Relaxed surfaces of NiMgO2 (R-3m)

Miller indices refer to the conventional cell with roughly a = 3.0 Å, c = 14.4 Å. A slab's termination, or an adsorbate's site, needn't be the most stable one. Unless it was free, the lattice is the bulk crystal's, which may come from another functional.

A (10-14) slab (10 Mg, 10 Ni and 20 O atoms), relaxed in r2SCAN+U:
40
Lattice="2.9764 0 0 0 11.813 0 0 0 22.7215" pbc="T T F"
Ni 0 -0.001 7.204
O 1.488 1.481 7.151
Mg 0 2.947 7.194
O 1.488 4.424 7.165
Ni 0 5.906 7.204
O 1.488 7.387 7.151
Mg 0 8.854 7.194
O 1.488 10.331 7.165
O 0 0.014 9.27
Ni 1.488 1.503 9.259
O 0 2.987 9.263
Mg 1.488 4.451 9.257
O 0 5.92 9.27
Ni 1.488 7.409 9.259
O 0 8.893 9.263
Mg 1.488 10.357 9.257
Mg 0 0.046 11.361
O 1.488 1.509 11.371
Ni 0 3 11.361
O 1.488 4.49 11.35
Mg 0 5.953 11.361
O 1.488 7.416 11.371
Ni 0 8.906 11.361
O 1.488 10.397 11.35
O 0 0.079 13.452
Mg 1.488 1.549 13.465
O 0 3.013 13.459
Ni 1.488 4.497 13.463
O 0 5.986 13.452
Mg 1.488 7.455 13.465
O 0 8.919 13.459
Ni 1.488 10.403 13.463
Ni 0 0.094 15.518
Mg 0 3.052 15.528
Ni 0 6 15.518
Mg 0 8.958 15.528
O 1.488 1.575 15.556
O 1.488 4.519 15.571
O 1.488 7.481 15.556
O 1.488 10.425 15.571
